Relaxed structures: amorphous Ca68Zr20B7P5

A learned potential made each cell by melting and quenching, and DFT then relaxed it at 0 K.

A cell of the glass, with its volume free (7 B, 68 Ca, 5 P and 20 Zr atoms), relaxed in r2SCAN:
100
Lattice="15.1429 0 0 0 15.1429 0 0 0 15.1429" pbc="T T T"
Zr 5.191 8.158 0.016
B 7.412 7.231 0.096
Ca 2.356 6.31 0.163
Ca 5.737 11.506 0.228
B 8.92 8.025 0.385
Ca 11.251 14.711 0.488
Ca 14.124 7.988 0.629
P 8.572 0.443 0.868
Ca 9.474 11.353 1.033
Ca 11.821 5.048 1.449
B 6.381 6.776 1.394
Ca 6.424 2.085 1.675
Ca 3.758 14.19 1.769
Zr 8.51 5.902 1.915
Zr 10.531 8.216 1.994
Zr 7.423 8.815 2.022
Ca 4.642 5.068 2.435
Ca 2.461 9.87 2.353
Ca 0.025 13.627 2.423
Ca 9.642 2.31 2.795
Ca 0.367 5.215 2.892
Ca 12.654 10.648 2.889
Ca 13.353 1.866 2.951
P 2.623 6.939 3.002
Ca 7.779 14.097 3.117
Ca 1.894 1.901 3.255
Ca 5.441 11.428 4.073
Ca 12.626 7.028 4.482
Ca 5.101 7.913 4.476
Zr 9.337 7.379 4.552
Ca 8.974 10.735 4.811
Ca 11.704 13.825 4.778
Ca 5.15 1.545 4.903
Ca 0.982 8.053 5.029
Ca 7.227 4.743 5.193
Ca 0.113 11.497 5.288
Ca 2.943 13.675 5.293
Ca 3.026 5.2 5.562
Ca 14.989 0.159 6.141
Ca 10.82 4.285 6.102
Ca 8.989 0.94 6.182
Ca 14.58 3.751 6.232
Ca 11.893 9.857 6.617
Zr 3.048 9.995 6.602
B 3.303 7.62 6.968
Zr 8.026 7.839 7.016
Ca 6.102 13.819 7.163
Zr 5.437 6.602 7.543
B 1.847 8.156 7.506
Ca 6.147 10.306 7.802
Ca 2.78 2 7.894
Ca 14.237 6.993 7.896
Zr 10.794 7.065 8.129
Zr 0.494 9.882 8.106
Ca 6.551 2.417 8.227
P 9.478 2.813 8.25
Ca 13.521 12.75 8.305
Ca 11.975 1.223 8.442
Ca 9.66 13.068 8.417
Zr 8.338 5.285 8.596
Ca 2.659 12.708 8.74
Ca 2.301 5.844 8.833
Zr 11.082 4.36 9.676
Ca 3.295 8.938 9.722
Zr 5.326 4.804 9.826
Ca 14.342 3.972 9.984
Ca 9.055 9.899 10.123
P 12.574 6.498 10.168
Zr 6.812 7.529 10.216
Ca 12.632 9.393 10.3
Ca 0.271 0.234 10.4
Ca 4.897 0.138 10.582
Ca 8.727 1.611 10.796
Zr 9.937 6.829 11.039
Ca 0.413 11.511 11.267
Ca 5.512 11.331 11.545
Ca 2.418 3.213 11.575
Ca 0.253 7.441 11.673
Ca 12.223 13.512 11.677
Zr 7.506 4.991 11.828
P 10.156 4.336 12.184
Zr 5.68 2.952 12.271
B 8.039 7.376 12.302
Ca 12.147 2.143 12.409
Ca 4.35 6.426 12.4
Ca 8.831 12.759 12.587
Ca 12.539 5.73 12.899
Ca 2.857 13.766 13.224
B 6.901 6.952 13.525
Ca 11.076 9.121 13.738
Ca 2.476 9.902 13.73
Zr 7.748 9.196 13.754
Ca 6.478 0.008 14.042
Zr 9.301 6.192 14.085
Ca 14.879 0.149 14.284
Ca 8.956 2.779 14.318
Ca 14.999 3.723 14.63
Ca 13.881 11.582 14.595
Zr 6.356 5.041 14.786
Ca 3.417 2.328 14.862

A cell of the glass, with its volume free (7 B, 68 Ca, 5 P and 20 Zr atoms), relaxed in r2SCAN:
100
Lattice="15.1687 0 0 0 15.1687 0 0 0 15.1687" pbc="T T T"
Ca 7.211 4.062 0.469
Ca 7.721 7.988 0.481
Ca 3.693 10.233 0.646
Ca 11.209 2.592 0.945
Ca 9.686 13.828 0.889
Ca 14.049 5.066 1.048
Ca 3.096 2.596 1.268
Ca 4.434 6.236 1.76
Ca 12.572 8.406 1.999
Zr 13.159 14.694 2.166
Zr 12.242 12.092 2.526
Ca 6.379 12.001 2.609
Ca 9.823 6.01 2.809
Ca 3.732 14.25 2.844
Ca 7.378 1.175 2.901
Ca 1.182 7.908 2.852
Ca 9.457 10.284 2.884
Ca 0.435 12.277 3.03
Zr 0.69 0.613 3.462
Zr 10.778 0.72 3.665
Zr 13.403 2.003 3.821
B 11.527 13.674 4.026
Ca 1.065 4.065 4.235
Ca 6.476 8.299 4.197
Zr 9.02 13.598 4.37
Zr 10.652 3.231 4.633
Ca 7.376 4.388 4.835
Ca 13.01 5.609 4.903
Ca 3.847 2.093 5.024
Ca 3.015 10.803 4.993
Ca 13.889 9.862 5.069
Zr 13.645 14.11 5.239
Zr 1.861 14.26 5.532
Zr 11.153 11.913 5.601
B 11.092 14.383 5.566
Ca 4.167 5.809 5.674
Ca 10.347 8.116 5.826
Zr 8.956 1.182 5.949
P 0.252 12.125 6.082
Ca 5.985 14.499 6.065
Ca 7.355 11.105 6.44
Zr 0.043 1.377 6.574
Ca 0.906 7.02 6.581
Zr 11.917 1.276 6.887
B 11.946 13.973 7.007
P 12.027 9.877 7.172
Zr 9.521 13.832 7.35
Zr 2.288 3.818 7.741
Ca 10.266 4.409 7.698
B 13.462 14.633 7.717
Ca 4.157 8.754 7.78
Zr 13.248 12.131 7.781
Ca 6.004 3.127 8.033
Zr 0.651 13.908 8.006
Ca 7.624 7.126 8.125
Ca 14.08 4.069 8.249
Ca 0.767 10.318 8.342
Ca 3.838 12.328 8.403
Ca 3.226 0.63 8.746
Ca 12.676 7.771 8.877
B 0.955 2.157 8.985
Ca 10.02 10.805 8.956
B 13.879 13.803 9.285
Zr 11.631 14.378 9.399
P 11.884 2.264 9.502
Zr 14.152 0.969 9.568
Ca 9.166 1.569 9.587
Ca 7.063 13.802 9.721
Ca 4.603 6.048 9.863
Zr 2.689 3.388 10.236
Ca 1.116 6.72 10.201
Ca 6.396 10.153 10.384
B 1.015 1.788 10.628
Ca 13.071 11.226 11.094
Ca 11.598 4.606 11.234
Ca 0.543 13.545 11.278
Ca 5.732 1.691 11.412
Ca 7.726 4.881 11.663
Ca 9.453 8.219 11.701
Ca 2.237 9.975 11.822
Ca 9.707 13.086 12.037
P 15.065 1.059 12.091
Ca 4.313 13.017 12.143
Ca 0.025 3.91 12.33
Ca 12.222 1.326 12.386
Ca 2.569 1.222 12.799
Ca 13.438 7.584 12.803
Ca 5.277 7.918 13.046
Ca 4.142 4.415 13.297
Ca 8.739 1.389 13.435
P 12.75 3.816 13.899
Ca 7.104 11.34 14.059
Ca 1.721 6.966 14.267
Ca 12.982 13.375 14.308
Ca 10.628 5.749 14.414
Ca 10.89 10.245 14.509
Ca 5.687 15.037 14.92
Ca 14.941 10.293 14.979
Ca 14.704 1.694 15.13
Ca 1.705 13.651 15.063

A cell of the glass, with its volume free (7 B, 68 Ca, 5 P and 20 Zr atoms), relaxed in r2SCAN:
100
Lattice="15.1623 0 0 0 15.1623 0 0 0 15.1623" pbc="T T T"
Ca 3.942 4.175 0.236
Zr 7.875 10.488 0.32
Ca 1.327 14.086 0.536
Zr 7.335 13.701 0.784
Ca 9.248 5.839 0.851
Ca 0.254 2.678 1.12
Zr 10.44 12.145 1.124
Ca 1.863 7.098 1.377
Zr 10.99 8.83 1.377
Ca 6.975 2.244 1.533
Ca 11.277 2.693 1.466
Ca 1.253 10.549 1.787
Zr 13.11 11.07 1.752
Ca 12.932 14.59 1.795
Ca 5.068 9.857 2.072
B 9.307 10.331 2.14
Ca 13.774 5.71 2.186
Zr 9.409 14.89 2.246
Ca 6.122 5.88 2.724
Ca 3.472 1.574 2.836
Ca 4.274 13.063 2.893
Zr 7.927 11.888 3.137
Zr 8.295 8.574 3.208
Zr 13.474 8.797 3.192
Zr 10.882 10.568 3.897
Zr 3.915 7.674 3.959
B 6.16 8.307 3.975
Ca 10.896 6.485 4.147
Ca 13.483 2.3 4.398
Ca 0.956 14.432 4.359
Ca 6.81 15.046 4.374
Ca 9.515 2.508 4.537
Ca 2.077 4.836 4.694
Zr 0.758 8.097 4.751
Zr 2.618 10.382 4.94
Ca 14.227 11.47 5.025
Ca 11.079 13.979 4.952
Ca 5.919 3.692 5.334
Zr 5.547 9.988 5.404
B 4.485 5.975 5.453
Zr 6.58 7.06 5.967
Ca 3.795 1.116 6.471
Ca 9.353 8.934 6.527
P 11.096 11.298 6.508
Ca 8.355 12.33 6.629
Ca 13.836 5.314 6.714
Ca 4.455 12.771 6.664
Zr 3.537 7.789 6.871
Ca 12.929 8.943 6.93
B 4.894 5.751 7.014
P 1.007 6.924 7.084
B 3.535 10.237 7.082
Ca 9.76 5.042 7.249
Zr 1.146 9.762 7.337
Ca 0.289 1.528 7.493
Ca 7.927 0.948 7.807
Ca 11.774 1.728 7.791
Ca 1.27 13.098 7.994
Ca 12.628 12.985 8.101
B 5.434 6.719 8.211
Ca 2.648 4.657 8.299
Ca 6.076 9.497 8.443
Ca 6.275 4.242 8.883
Ca 10.143 10.77 9.658
Ca 8.083 7.146 9.777
Ca 3.16 10.546 9.81
Ca 3.273 0.737 9.906
Ca 0.613 7.319 9.875
Ca 6.116 13.183 9.998
Ca 11.941 6.963 10.102
Ca 14.158 3.613 10.416
Ca 14.279 10.632 10.475
Ca 10.105 3.506 10.69
Ca 4.477 7.17 10.75
Ca 14.049 14.769 10.662
P 12.128 12.497 10.934
Ca 10.122 14.668 10.905
Ca 6.746 1.48 11.441
Ca 4.023 3.791 12.002
Ca 7.083 10.23 12.055
Ca 2.046 13.163 12.062
Ca 7.377 5.158 12.811
Ca 1.186 1.581 12.938
Zr 10.353 11.867 12.96
Zr 7.603 13.507 13.024
Ca 10.053 8.388 13.203
Ca 2.091 9.303 13.237
Ca 0.844 5.468 13.282
Ca 12.702 1.458 13.506
Ca 12.094 5.128 13.675
Ca 13.498 12.648 13.726
P 6.029 2.912 13.907
Ca 8.858 2.186 14.002
Ca 4.646 0.436 14.221
Ca 4.713 11.875 14.281
Ca 5.508 7.763 14.506
B 8.776 12.357 14.543
Zr 9.977 14.473 14.477
Ca 13.826 8.478 14.564
P 11.849 10.45 14.615

A cell of the glass, with its volume free (7 B, 68 Ca, 5 P and 20 Zr atoms), relaxed in r2SCAN:
100
Lattice="15.1523 0 0 0 15.1523 0 0 0 15.1523" pbc="T T T"
Ca 11.417 8.628 0.221
Ca 12.021 0.874 0.32
Ca 11.865 4.737 0.398
Ca 1.767 4.955 0.433
B 5.893 13.622 0.522
Ca 3.927 8.851 0.634
Ca 10.088 12.078 0.85
Ca 14.002 12.704 0.802
Ca 8.511 2.819 0.924
Ca 4.331 1.88 0.952
Ca 15.016 8.43 0.969
Zr 6.966 11.671 1.676
Ca 3.544 13.428 1.684
Ca 0.386 1.456 1.986
P 9.357 9.652 1.99
Zr 6.91 14.872 2.169
Ca 7.172 7.807 2.447
Ca 9.945 14.808 3.029
B 8.062 12.992 3.145
Ca 14.238 5.184 3.164
Ca 1.172 11.309 3.413
Ca 6.149 4.063 3.475
Ca 2.429 7.125 3.468
Ca 10.401 7.354 3.613
Ca 11.973 10.847 3.592
Ca 10.946 3.204 3.836
Ca 4.802 10.335 3.794
Ca 13.185 14.413 4.24
Ca 2.505 3.49 4.316
Zr 8.452 10.759 4.277
P 3.602 12.811 4.458
Ca 4.443 0.53 4.584
Zr 6.441 13.125 4.884
Ca 14.223 8.381 5.05
P 8.033 8.237 5.214
Ca 1.454 14.546 5.392
Ca 7.717 1.407 5.498
Ca 5.277 7.058 5.483
Ca 14.398 2.507 5.78
B 7.652 11.787 6.341
Ca 10.003 13.198 6.262
Ca 8.405 5.571 6.413
Ca 2.518 9.631 6.408
Ca 12.295 5.572 6.559
Zr 6.49 9.722 6.811
Ca 14.536 11.624 6.947
Ca 1.103 5.714 6.975
Ca 10.306 9.099 7.043
Zr 4.034 12.717 6.99
B 6.21 11.94 7.241
Ca 4.645 4.092 7.322
Ca 10.849 1.977 7.43
Zr 4.847 0.7 7.911
Zr 6.982 14.021 7.897
Zr 2.074 1.74 8.061
Ca 13.9 14.996 8.265
Zr 8.273 11.412 8.598
Zr 1.821 13.812 8.742
Ca 3.831 7.625 8.984
Ca 13.989 7.998 9.161
B 4.366 13.813 9.182
Ca 7.523 2.605 9.264
Ca 13.72 3.515 9.482
Zr 5.42 11.642 9.535
Ca 12.037 11.836 9.539
Ca 7.474 8.187 9.652
Ca 10.36 5.404 9.758
B 3.593 0.019 9.924
Ca 1.669 10.499 9.925
Ca 9.639 14.68 10.082
Zr 4.169 2.421 10.213
Ca 1.734 4.491 10.576
Zr 1.39 0.8 10.78
Zr 5.922 14.771 10.758
Zr 0.007 13.137 11.042
Ca 10.594 8.864 11.254
Ca 5.379 5.436 11.402
Zr 3.151 13.255 11.374
B 3.74 0.453 11.619
Ca 13.166 0.548 11.602
Ca 8.301 11.676 11.989
P 5.581 12.496 12.119
Ca 5.035 9.485 12.154
Ca 10.437 2.624 12.425
Ca 13.197 6.208 12.465
Ca 1.781 7.524 12.688
Ca 13.679 10.147 12.717
Ca 6.566 2.39 12.909
Zr 3.222 2.352 12.956
Ca 11.668 13.058 12.994
Ca 8.845 5.848 13.291
Ca 14.817 3.003 13.475
P 10.63 10.544 13.478
Zr 4.818 14.643 13.707
Ca 1.88 11.277 13.93
Ca 1.252 14.851 13.889
Ca 8.138 14.543 14.236
Ca 8.115 9.293 14.499
Zr 5.433 11.706 14.568
Ca 5.389 5.458 15.061

A cell of the glass, with its volume free (7 B, 68 Ca, 5 P and 20 Zr atoms), relaxed in r2SCAN:
100
Lattice="15.0943 0 0 0 15.0943 0 0 0 15.0943" pbc="T T T"
Ca 9.013 12.633 0.136
Ca 12.086 10.021 0.383
Ca 5.467 11.177 0.476
Ca 10.729 6.405 0.616
Ca 14.753 7.349 0.653
Ca 3.557 7.602 0.75
Ca 7.47 1.157 1.781
Ca 2.076 4.352 1.753
Ca 13.253 3.897 2.129
Ca 6.205 5.246 2.088
Ca 14.833 13.324 2.059
Ca 2.085 10.459 2.167
Ca 4.077 14.311 2.748
Ca 8.909 9.286 2.817
Ca 11.23 0.682 3.244
Ca 11.237 12.17 3.193
Ca 9.419 3.97 3.259
Ca 7.589 12.847 3.475
Ca 5.18 9.803 3.844
Ca 13.989 9.837 3.8
Ca 0.805 1.343 3.996
Ca 4.564 2.684 3.981
Ca 0.345 6.334 4.209
Ca 11.546 6.744 4.426
P 6.981 4.022 4.775
Ca 3.906 6.555 4.972
Ca 1.774 12.617 5.209
Ca 7.463 6.894 5.275
Ca 7.485 1.214 5.698
Ca 13.32 13.939 5.717
Zr 1.751 9.121 5.824
Ca 13.047 3.265 5.975
Ca 10.878 9.845 6.28
Ca 5.387 12.867 6.255
Zr 7.41 10.249 6.487
Ca 9.545 13.055 6.55
Ca 1.897 3.883 6.589
Ca 8.992 4.153 7.039
Zr 4.363 9.555 7.026
Ca 3.58 0.68 7.234
Ca 14.067 7.062 7.318
Ca 5.498 3.914 7.435
Ca 14.421 10.754 7.374
Ca 10.779 1.067 8.107
Zr 2.209 7.035 8.145
B 2.069 9.386 8.057
B 7.05 9.16 8.445
Ca 0.215 0.098 8.472
P 7.631 2.123 8.503
Zr 5.572 7.211 8.506
Ca 9.085 7.469 8.454
Ca 2.295 11.943 8.641
P 3.093 2.762 9.093
Zr 8.689 10.797 9.141
Zr 5.733 11.029 9.088
Ca 7.351 14.421 9.172
Ca 12.382 12.806 9.337
Ca 0.267 3.59 9.469
Ca 11.869 4.798 9.455
Ca 12.071 8.925 9.945
Zr 0.545 9.052 9.944
Zr 3.615 5.296 10.119
Zr 3.642 8.935 10.139
P 15.031 11.567 10.385
Zr 6.835 5.51 10.505
Ca 5.538 2.435 10.702
Zr 14.85 6.473 10.682
B 2.041 7.129 10.735
Zr 7.099 8.665 10.822
Ca 3.99 14.074 10.828
Ca 9.159 2.59 10.941
B 5.132 7.087 11.12
Ca 12.881 1.37 11.431
Ca 2.191 1.951 11.745
B 3.459 7.062 11.765
Ca 10.023 13.806 11.756
B 0.122 10.224 12.047
Zr 2.323 11.168 11.966
Ca 9.74 6.475 12.056
Ca 0.192 13.796 12.132
Zr 13.134 11.34 12.25
Ca 6.535 11.741 12.151
B 6.4 6.99 12.342
Ca 9.929 10.107 12.545
Zr 1.631 8.419 12.769
Zr 13.686 8.495 12.79
Zr 4.727 8.771 12.947
Zr 4.802 5.475 12.985
Ca 1.595 5.195 13.101
Ca 13.096 4.762 13.157
Ca 6.793 0.083 13.421
Ca 7.662 4.088 13.985
Zr 0.192 10.742 14.369
P 2.882 10.239 14.451
Ca 2.84 13.378 14.481
Ca 7.371 7.966 14.607
Ca 12.457 13.759 14.57
Ca 10.657 2.04 14.703
Ca 0.049 1.555 14.959
Ca 4.206 2.222 14.955

A cell of the glass, with its volume free (7 B, 68 Ca, 5 P and 20 Zr atoms), relaxed in r2SCAN:
100
Lattice="15.1981 0 0 0 15.1981 0 0 0 15.1981" pbc="T T T"
Ca 1.333 6.093 0.058
Ca 6.314 9.269 0.115
Ca 11.698 11.229 0.07
Ca 6.426 5.418 0.263
Ca 1.881 10.039 0.39
Ca 6.034 13.761 0.599
Ca 9.538 2.764 0.754
Ca 9.605 7.415 0.763
Ca 9.896 14.43 0.966
Zr 15.153 3.047 1.14
Ca 13.482 15.145 1.103
Ca 13.64 8.561 1.573
Ca 3.234 3.448 2.294
Zr 12.335 3.194 2.36
Ca 4.069 7.222 2.357
Ca 8.46 11.409 2.428
Ca 0.738 12.553 2.816
Ca 6.768 1.574 2.905
Ca 4.648 11.111 2.938
P 11.295 0.709 2.991
Zr 8.47 4.782 2.962
Zr 14.579 5.39 3
B 0.809 3.482 3.246
P 6.751 13.511 3.333
Ca 1.027 0.885 3.395
Zr 11.237 6.025 3.504
B 14.335 3.014 3.592
Ca 12.227 13.073 3.661
Ca 7.521 7.898 3.798
Ca 1.37 9.051 3.859
Ca 10.931 9.325 4.043
Ca 4.266 14.445 4.251
Zr 10.139 2.681 4.47
Ca 9.16 14.491 4.628
Zr 13.148 1.252 4.832
Zr 13.819 7.61 5.092
Ca 5.668 4.729 5.153
Zr 1.871 5.867 5.167
Zr 12.668 4.33 5.349
B 14.772 5.566 5.32
Zr 9.105 5.41 5.617
Zr 0.346 3.361 5.681
Ca 6.782 11.953 5.918
Ca 4.323 8.245 5.998
Ca 14.16 11.056 6.072
B 11.628 2.219 6.334
Ca 3.249 2.209 6.432
Ca 7.68 1.906 6.728
Zr 11.428 6.87 6.678
Ca 2.801 11.583 6.796
Ca 10.522 11.472 6.852
Zr 0.909 8.459 7.043
Ca 0.385 14.855 6.961
B 1.827 4.536 7.256
Ca 8.115 8.568 7.481
Ca 11.642 15.006 7.537
Zr 10.381 3.834 7.576
Zr 14.691 5.683 7.635
P 2.28 6.488 7.71
Zr 13.301 2.773 7.915
B 12.351 5.086 8.004
Ca 4.904 14.832 8.155
P 5.413 2.682 8.253
Ca 7.071 5.226 8.593
Zr 3.742 4.657 8.716
P 2.147 0.705 8.902
Zr 1.043 3.054 8.98
Ca 13.264 8.488 9.04
Ca 4.387 7.893 9.338
Ca 8.57 13.858 9.419
Ca 13.671 12.146 9.621
Ca 10.33 6.336 9.689
Ca 5.795 11.208 9.751
Ca 1.616 10.135 10.174
Ca 10.001 10.442 10.211
Zr 3.85 1.89 10.414
Ca 10.846 1.932 10.363
Ca 7.263 2.302 10.363
B 2.655 3.753 10.525
Ca 2.303 13.674 10.549
Ca 14.531 0.517 10.616
Ca 1.376 6.242 10.558
Ca 13.272 4.721 10.769
Ca 7.35 7.962 11.812
Ca 4.796 4.834 11.909
Ca 5.613 14.457 11.907
Ca 11.497 13.615 12.216
Ca 1.441 3.035 12.827
Ca 9.218 4.629 12.807
Ca 11.1 8.313 12.821
Ca 14.666 8.701 12.919
Ca 8.709 0.548 13.148
Ca 3.609 8.038 13.059
Ca 4.006 11.619 13.248
Ca 8.219 11.76 13.272
Ca 15.026 12.58 13.387
Ca 12.587 2.005 13.665
Ca 5.427 2.061 14.272
Ca 12.802 5.413 14.891
Ca 2.31 15.057 15.031
